Relaxed structures from a DFT study of interstitial H at the Σ3 (112)[1-10] symmetric tilt grain boundary in CsCl-type RhAl

They can include metastable forms and reference structures, such as a clean host or a free molecule. Learned potentials proposed many of the starting structures, and made any amorphous part.

A slab (Al96HRh96), relaxed in r2SCAN with the first 24 atoms held:
193
Lattice="8.4246 5.159 0 -8.4246 5.159 0 0 0 41.01" pbc="T T F"
Rh -4.213 4.344 18.525
Rh 0 4.344 18.525
Rh 4.213 4.344 18.525
Rh 0 9.503 18.525
Al 0 1.785 18.557
Al -4.212 6.944 18.557
Al 0 6.944 18.557
Al 4.212 6.944 18.557
Rh -2.107 2.648 19.896
Rh 2.106 2.648 19.896
Al -6.319 5.22 19.896
Al -2.106 5.22 19.896
Al 2.106 5.22 19.896
Al 6.318 5.22 19.896
Rh -2.106 7.807 19.896
Rh 2.106 7.807 19.896
Al 0 1.784 21.236
Al -4.212 6.943 21.236
Al 0 6.943 21.236
Al 4.212 6.943 21.236
Rh -4.213 4.344 21.27
Rh 0 4.344 21.27
Rh 4.213 4.344 21.27
Rh 0 9.503 21.27
Al -4.218 3.421 6.513
Al -0.005 3.421 6.513
Al 4.207 3.421 6.513
Al -0.005 8.579 6.513
Rh -0.005 0.831 6.588
Rh -4.218 5.99 6.588
Rh -0.005 5.99 6.588
Rh 4.207 5.99 6.588
Al -2.112 1.673 7.526
Al 2.1 1.673 7.526
Al -2.112 6.832 7.526
Al 2.1 6.832 7.526
Rh -6.324 4.229 7.651
Rh -2.111 4.229 7.651
Rh 2.101 4.229 7.651
Rh 6.313 4.229 7.651
Rh -0.007 2.567 8.915
Al -4.219 5.152 8.858
Al -0.007 5.152 8.858
Al 4.205 5.152 8.858
Rh -4.219 7.726 8.915
Rh -0.007 7.726 8.915
Rh 4.205 7.726 8.915
Al -0.007 10.311 8.858
Al -2.113 3.438 10.038
Al 2.099 3.438 10.038
Al -2.113 8.597 10.038
Al 2.099 8.597 10.038
Rh -6.325 6.021 10.101
Rh -2.113 6.021 10.101
Rh 2.099 6.021 10.101
Rh 6.312 6.021 10.101
Al -0.006 1.72 11.295
Rh -4.218 4.3 11.304
Rh -0.006 4.3 11.304
Rh 4.206 4.3 11.304
Al -4.218 6.88 11.295
Al -0.006 6.88 11.295
Al 4.206 6.88 11.295
Rh -0.006 9.459 11.304
Rh -2.112 2.599 12.522
Rh 2.101 2.599 12.522
Al -6.324 5.17 12.501
Al -2.111 5.17 12.501
Al 2.101 5.17 12.501
Al 6.313 5.17 12.501
Rh -2.112 7.758 12.522
Rh 2.101 7.758 12.522
Rh -0.004 0.873 13.721
Al -4.217 3.46 13.721
Al -0.004 3.46 13.721
Al 4.208 3.46 13.721
Rh -4.217 6.032 13.721
Rh -0.004 6.032 13.721
Rh 4.208 6.032 13.721
Al -0.004 8.619 13.721
Al -2.109 1.742 14.948
Al 2.103 1.742 14.948
Rh -6.322 4.328 14.945
Rh -2.109 4.328 14.945
Rh 2.103 4.328 14.946
Rh 6.315 4.328 14.946
Al -2.109 6.901 14.948
Al 2.103 6.901 14.948
Rh -4.214 2.606 16.123
Rh -0.002 2.606 16.123
Rh 4.21 2.606 16.123
Rh -0.002 7.765 16.123
Al -0.002 0.033 16.169
Al -4.215 5.191 16.169
Al -0.002 5.191 16.169
Al 4.21 5.191 16.169
Al -2.107 3.476 17.414
Al 2.105 3.475 17.414
Rh -6.32 6.069 17.387
Rh -2.107 6.069 17.387
Rh 2.105 6.069 17.387
Rh 6.317 6.069 17.387
Al -2.107 8.634 17.413
Al 2.105 8.634 17.413
Al -2.107 3.475 22.377
Al 2.106 3.475 22.377
Rh -6.32 6.068 22.406
Rh -2.107 6.068 22.407
Rh 2.105 6.068 22.407
Rh 6.317 6.068 22.406
Al -2.107 8.634 22.377
Al 2.105 8.634 22.377
Al -0.002 0.033 23.625
Al -4.215 5.191 23.625
Al -0.002 5.191 23.625
Al 4.21 5.191 23.625
Rh -4.214 2.606 23.672
Rh -0.002 2.607 23.671
Rh 4.21 2.606 23.671
Rh -0.002 7.765 23.671
Al -2.109 1.74 24.841
Al 2.103 1.74 24.841
Al -2.109 6.899 24.841
Al 2.103 6.899 24.841
Rh -6.321 4.324 24.852
Rh -2.109 4.324 24.852
Rh 2.103 4.324 24.852
Rh 6.315 4.324 24.851
Rh -0.004 0.878 26.071
Al -4.217 3.462 26.075
Al -0.004 3.462 26.075
Al 4.208 3.462 26.074
Rh -4.216 6.036 26.072
Rh -0.004 6.036 26.072
Rh 4.208 6.036 26.071
Al -0.004 8.621 26.074
Rh -2.111 2.591 27.282
Rh 2.102 2.592 27.282
Al -6.324 5.172 27.282
Al -2.111 5.171 27.282
Al 2.101 5.172 27.281
Al 6.313 5.172 27.279
Rh -2.111 7.75 27.282
Rh 2.101 7.751 27.282
Al -0.005 1.729 28.51
Rh -4.219 4.313 28.492
Rh -0.006 4.315 28.49
Rh 4.207 4.315 28.489
Al -4.218 6.886 28.51
Al -0.006 6.887 28.511
Al 4.205 6.886 28.509
Rh -0.008 9.475 28.489
Al -2.111 3.435 29.714
Al 2.102 3.439 29.715
Rh -6.325 6.016 29.704
Rh -2.113 6.012 29.706
Rh 2.099 6.016 29.704
Rh 6.311 6.015 29.703
Al -2.114 8.595 29.713
Al 2.097 8.595 29.713
Rh -0.001 2.585 30.908
Rh 4.205 2.58 30.907
Rh -0.012 7.74 30.907
Rh 4.203 7.731 30.914
Al -4.22 5.157 30.971
Al -0.005 5.156 30.974
Al 4.204 5.155 30.977
Al 8.415 5.157 30.968
Al -2.114 1.701 32.137
Al 2.104 1.715 32.15
Rh -6.331 4.283 32.091
Rh -2.112 4.271 32.099
Rh 2.109 4.291 32.102
Rh 6.302 4.285 32.098
Al -2.118 6.866 32.149
Al 2.093 6.868 32.152
Rh -0.004 0.794 33.347
Al -4.244 3.413 33.444
Rh -4.221 5.942 33.357
Rh -0.015 5.944 33.356
Rh 4.185 5.939 33.426
Al -0.02 3.383 33.503
Al 4.207 3.376 33.498
Al -0.004 8.545 33.486
Rh -2.179 2.509 34.412
Rh 2.098 2.546 34.425
Rh -2.111 7.697 34.424
Rh 2.088 7.711 34.422
Al -6.335 5.142 34.493
Al -2.119 5.123 34.493
Al 2.048 5.117 34.499
Al 6.384 5.081 34.492
H 5.029 6.439 34.968

A slab (Al96HRh96), relaxed in r2SCAN with the first 24 atoms held:
193
Lattice="8.4246 5.159 0 -8.4246 5.159 0 0 0 41.01" pbc="T T F"
Rh -4.213 4.344 18.525
Rh 0 4.344 18.525
Rh 4.213 4.344 18.525
Rh 0 9.503 18.525
Al 0 1.785 18.557
Al -4.212 6.944 18.557
Al 0 6.944 18.557
Al 4.212 6.944 18.557
Rh -2.107 2.648 19.896
Rh 2.106 2.648 19.896
Al -6.319 5.22 19.896
Al -2.106 5.22 19.896
Al 2.106 5.22 19.896
Al 6.318 5.22 19.896
Rh -2.106 7.807 19.896
Rh 2.106 7.807 19.896
Al 0 1.784 21.236
Al -4.212 6.943 21.236
Al 0 6.943 21.236
Al 4.212 6.943 21.236
Rh -4.213 4.344 21.27
Rh 0 4.344 21.27
Rh 4.213 4.344 21.27
Rh 0 9.503 21.27
Al -4.216 3.42 6.513
Al -0.004 3.42 6.513
Al 4.209 3.42 6.513
Al -0.004 8.579 6.513
Rh -0.004 0.831 6.588
Rh -4.216 5.99 6.588
Rh -0.004 5.99 6.588
Rh 4.209 5.99 6.588
Al -2.11 1.672 7.527
Al 2.102 1.672 7.527
Al -2.111 6.831 7.527
Al 2.102 6.831 7.527
Rh -6.322 4.228 7.652
Rh -2.11 4.228 7.652
Rh 2.102 4.228 7.652
Rh 6.315 4.228 7.652
Rh -0.005 2.566 8.916
Al -4.218 5.152 8.858
Al -0.005 5.152 8.858
Al 4.207 5.152 8.858
Rh -4.218 7.725 8.916
Rh -0.005 7.725 8.916
Rh 4.207 7.725 8.916
Al -0.005 10.31 8.858
Al -2.112 3.438 10.039
Al 2.101 3.438 10.039
Al -2.112 8.597 10.039
Al 2.101 8.597 10.039
Rh -6.324 6.021 10.102
Rh -2.111 6.021 10.102
Rh 2.101 6.021 10.102
Rh 6.313 6.021 10.102
Al -0.005 1.72 11.295
Rh -4.217 4.299 11.305
Rh -0.005 4.299 11.305
Rh 4.207 4.299 11.305
Al -4.217 6.879 11.295
Al -0.005 6.879 11.295
Al 4.208 6.879 11.295
Rh -0.005 9.458 11.305
Rh -2.111 2.598 12.523
Rh 2.102 2.598 12.523
Al -6.323 5.17 12.501
Al -2.11 5.17 12.501
Al 2.102 5.17 12.501
Al 6.314 5.17 12.501
Rh -2.111 7.757 12.523
Rh 2.102 7.757 12.523
Rh -0.004 0.873 13.722
Al -4.216 3.46 13.721
Al -0.003 3.46 13.721
Al 4.209 3.46 13.721
Rh -4.216 6.032 13.722
Rh -0.004 6.032 13.722
Rh 4.209 6.032 13.722
Al -0.003 8.619 13.721
Al -2.109 1.742 14.948
Al 2.103 1.742 14.948
Rh -6.321 4.328 14.946
Rh -2.109 4.328 14.946
Rh 2.104 4.328 14.946
Rh 6.316 4.328 14.946
Al -2.109 6.901 14.948
Al 2.104 6.901 14.948
Rh -4.214 2.606 16.123
Rh -0.002 2.606 16.123
Rh 4.211 2.606 16.123
Rh -0.002 7.765 16.123
Al -0.002 0.032 16.169
Al -4.214 5.191 16.169
Al -0.002 5.191 16.169
Al 4.21 5.191 16.169
Al -2.107 3.475 17.414
Al 2.106 3.475 17.414
Rh -6.319 6.069 17.388
Rh -2.107 6.068 17.387
Rh 2.105 6.068 17.388
Rh 6.317 6.069 17.388
Al -2.107 8.634 17.413
Al 2.105 8.634 17.413
Al -2.107 3.474 22.377
Al 2.106 3.474 22.377
Rh -6.32 6.067 22.406
Rh -2.107 6.067 22.406
Rh 2.105 6.067 22.406
Rh 6.317 6.067 22.406
Al -2.107 8.633 22.377
Al 2.105 8.633 22.377
Al -0.002 0.031 23.625
Al -4.215 5.19 23.625
Al -0.002 5.19 23.625
Al 4.21 5.19 23.625
Rh -4.214 2.605 23.671
Rh -0.002 2.605 23.671
Rh 4.211 2.605 23.671
Rh -0.002 7.764 23.671
Al -2.109 1.738 24.84
Al 2.103 1.738 24.84
Al -2.109 6.897 24.841
Al 2.103 6.897 24.841
Rh -6.322 4.322 24.851
Rh -2.109 4.322 24.851
Rh 2.103 4.322 24.852
Rh 6.316 4.322 24.851
Rh -0.004 0.874 26.071
Al -4.217 3.459 26.074
Al -0.004 3.459 26.074
Al 4.209 3.459 26.075
Rh -4.216 6.034 26.071
Rh -0.004 6.033 26.071
Rh 4.208 6.033 26.071
Al -0.004 8.618 26.074
Rh -2.112 2.588 27.282
Rh 2.101 2.588 27.282
Al -6.324 5.168 27.279
Al -2.112 5.169 27.281
Al 2.101 5.169 27.281
Al 6.314 5.169 27.281
Rh -2.111 7.747 27.282
Rh 2.101 7.747 27.281
Al -0.006 1.722 28.508
Rh -4.22 4.311 28.489
Rh -0.006 4.309 28.49
Rh 4.207 4.311 28.489
Al -4.218 6.883 28.51
Al -0.006 6.882 28.509
Al 4.206 6.883 28.511
Rh -0.006 9.47 28.489
Al -2.115 3.431 29.713
Al 2.101 3.431 29.713
Rh -6.327 6.011 29.704
Rh -2.114 6.01 29.703
Rh 2.1 6.009 29.704
Rh 6.313 6.011 29.705
Al -2.112 8.593 29.715
Al 2.098 8.591 29.713
Rh -0.008 2.569 30.913
Rh 4.209 2.579 30.907
Rh -0.008 7.735 30.904
Rh 4.201 7.735 30.908
Al -4.221 5.151 30.969
Al -0.007 5.154 30.965
Al 4.208 5.151 30.972
Al -0.008 10.31 30.979
Al -2.117 1.699 32.149
Al 2.099 1.692 32.14
Rh -6.332 4.279 32.097
Rh -2.118 4.274 32.093
Rh 2.102 4.27 32.097
Rh 6.318 4.282 32.101
Al -2.112 6.867 32.148
Al 2.096 6.864 32.147
Rh -4.213 5.947 33.349
Rh -0.024 0.754 33.429
Al -0.017 3.43 33.416
Rh -0.008 5.942 33.35
Rh 4.198 5.939 33.355
Al -4.205 3.377 33.503
Al 4.188 3.375 33.508
Al -0.007 8.529 33.491
Rh -2.09 2.529 34.42
Rh 2.031 2.483 34.414
Rh -2.113 7.697 34.424
Rh 2.101 7.693 34.422
Al -6.268 5.089 34.496
Al -2.11 5.134 34.493
Al 2.089 5.122 34.492
Al 6.253 5.102 34.499
H 0.276 2.014 34.76

A slab (Al96HRh96), relaxed in r2SCAN with the first 24 atoms held:
193
Lattice="8.4246 5.159 0 -8.4246 5.159 0 0 0 41.01" pbc="T T F"
Rh -4.213 4.344 18.525
Rh 0 4.344 18.525
Rh 4.213 4.344 18.525
Rh 0 9.503 18.525
Al 0 1.785 18.557
Al -4.212 6.944 18.557
Al 0 6.944 18.557
Al 4.212 6.944 18.557
Rh -2.107 2.648 19.896
Rh 2.106 2.648 19.896
Al -6.319 5.22 19.896
Al -2.106 5.22 19.896
Al 2.106 5.22 19.896
Al 6.318 5.22 19.896
Rh -2.106 7.807 19.896
Rh 2.106 7.807 19.896
Al 0 1.784 21.236
Al -4.212 6.943 21.236
Al 0 6.943 21.236
Al 4.212 6.943 21.236
Rh -4.213 4.344 21.27
Rh 0 4.344 21.27
Rh 4.213 4.344 21.27
Rh 0 9.503 21.27
Al -4.217 3.42 6.513
Al -0.005 3.42 6.513
Al 4.207 3.42 6.513
Al -0.005 8.579 6.513
Rh -0.005 0.831 6.588
Rh -4.217 5.99 6.588
Rh -0.005 5.99 6.588
Rh 4.207 5.99 6.588
Al -2.112 1.672 7.526
Al 2.1 1.672 7.526
Al -2.112 6.831 7.526
Al 2.1 6.831 7.526
Rh -6.323 4.228 7.651
Rh -2.111 4.228 7.652
Rh 2.101 4.228 7.652
Rh 6.313 4.228 7.652
Rh -0.007 2.566 8.915
Al -4.219 5.152 8.858
Al -0.007 5.152 8.858
Al 4.206 5.152 8.858
Rh -4.219 7.725 8.915
Rh -0.007 7.725 8.915
Rh 4.206 7.725 8.915
Al -0.007 10.31 8.858
Al -2.113 3.438 10.038
Al 2.1 3.438 10.038
Al -2.113 8.597 10.038
Al 2.1 8.597 10.038
Rh -6.325 6.021 10.101
Rh -2.113 6.021 10.101
Rh 2.1 6.021 10.101
Rh 6.312 6.021 10.101
Al -0.006 1.72 11.295
Rh -4.218 4.299 11.305
Rh -0.006 4.299 11.305
Rh 4.206 4.299 11.304
Al -4.218 6.879 11.295
Al -0.006 6.879 11.295
Al 4.207 6.879 11.295
Rh -0.006 9.458 11.305
Rh -2.112 2.598 12.522
Rh 2.101 2.598 12.522
Al -6.323 5.17 12.501
Al -2.111 5.17 12.501
Al 2.101 5.17 12.501
Al 6.313 5.17 12.501
Rh -2.112 7.757 12.522
Rh 2.101 7.757 12.522
Rh -0.004 0.873 13.721
Al -4.216 3.46 13.721
Al -0.004 3.46 13.721
Al 4.208 3.46 13.721
Rh -4.216 6.032 13.721
Rh -0.004 6.032 13.721
Rh 4.208 6.032 13.721
Al -0.004 8.619 13.721
Al -2.109 1.742 14.948
Al 2.103 1.742 14.948
Rh -6.322 4.328 14.945
Rh -2.109 4.328 14.946
Rh 2.103 4.328 14.946
Rh 6.315 4.328 14.945
Al -2.109 6.901 14.948
Al 2.103 6.901 14.948
Rh -4.214 2.606 16.123
Rh -0.002 2.606 16.123
Rh 4.21 2.606 16.123
Rh -0.002 7.765 16.123
Al -0.002 0.032 16.169
Al -4.215 5.191 16.169
Al -0.002 5.191 16.169
Al 4.21 5.191 16.169
Al -2.107 3.475 17.414
Al 2.105 3.475 17.414
Rh -6.32 6.069 17.387
Rh -2.107 6.069 17.387
Rh 2.105 6.069 17.387
Rh 6.317 6.069 17.387
Al -2.107 8.634 17.413
Al 2.105 8.634 17.413
Al -2.107 3.475 22.377
Al 2.105 3.475 22.377
Rh -6.319 6.068 22.407
Rh -2.107 6.068 22.407
Rh 2.105 6.068 22.406
Rh 6.317 6.068 22.406
Al -2.107 8.634 22.377
Al 2.105 8.634 22.377
Al -0.002 0.033 23.625
Al -4.214 5.191 23.625
Al -0.002 5.191 23.625
Al 4.21 5.192 23.625
Rh -4.214 2.607 23.671
Rh -0.002 2.606 23.671
Rh 4.211 2.606 23.671
Rh -0.002 7.765 23.671
Al -2.109 1.74 24.841
Al 2.103 1.74 24.841
Al -2.109 6.899 24.841
Al 2.103 6.899 24.841
Rh -6.321 4.324 24.852
Rh -2.109 4.324 24.852
Rh 2.103 4.324 24.851
Rh 6.316 4.324 24.852
Rh -0.004 0.877 26.072
Al -4.216 3.462 26.075
Al -0.003 3.462 26.074
Al 4.208 3.462 26.074
Rh -4.216 6.036 26.072
Rh -0.004 6.036 26.071
Rh 4.208 6.037 26.071
Al -0.004 8.62 26.075
Rh -2.11 2.592 27.282
Rh 2.101 2.591 27.282
Al -6.323 5.171 27.282
Al -2.111 5.172 27.281
Al 2.101 5.172 27.279
Al 6.313 5.172 27.281
Rh -2.111 7.751 27.282
Rh 2.101 7.75 27.282
Al -0.005 1.727 28.51
Rh -4.217 4.315 28.49
Rh -0.005 4.315 28.489
Rh 4.205 4.316 28.488
Al -4.218 6.886 28.51
Al -0.007 6.885 28.509
Al 4.208 6.888 28.51
Rh -0.006 9.472 28.492
Al -2.11 3.439 29.715
Al 2.099 3.436 29.713
Rh -6.325 6.012 29.706
Rh -2.112 6.016 29.704
Rh 2.099 6.015 29.703
Rh 6.312 6.016 29.703
Al -2.115 8.595 29.713
Al 2.102 8.594 29.713
Rh -4.213 2.585 30.908
Rh -0.007 2.58 30.907
Rh 4.201 2.581 30.906
Rh -0.009 7.731 30.914
Al -4.217 5.156 30.973
Al -0.008 5.155 30.977
Al 4.203 5.156 30.967
Al 8.417 5.157 30.971
Al -2.108 1.714 32.149
Al 2.095 1.707 32.149
Rh -6.324 4.271 32.099
Rh -2.103 4.291 32.102
Rh 2.09 4.285 32.098
Rh 6.306 4.282 32.09
Al 2.099 6.86 32.136
Al -2.119 6.868 32.152
Rh 4.209 5.953 33.347
Rh -0.008 0.783 33.357
Rh -4.226 5.944 33.355
Rh -0.027 5.939 33.424
Al -0.031 8.571 33.444
Al -4.231 3.383 33.503
Al -0.005 3.376 33.498
Al 4.208 3.386 33.486
Rh -2.114 2.546 34.425
Rh 2.102 2.538 34.424
Rh -2.124 7.711 34.422
Rh 2.034 7.668 34.411
Al -6.331 5.122 34.493
Al -2.164 5.117 34.498
Al 2.172 5.081 34.491
Al 6.303 5.142 34.492
H 0.818 6.437 34.967
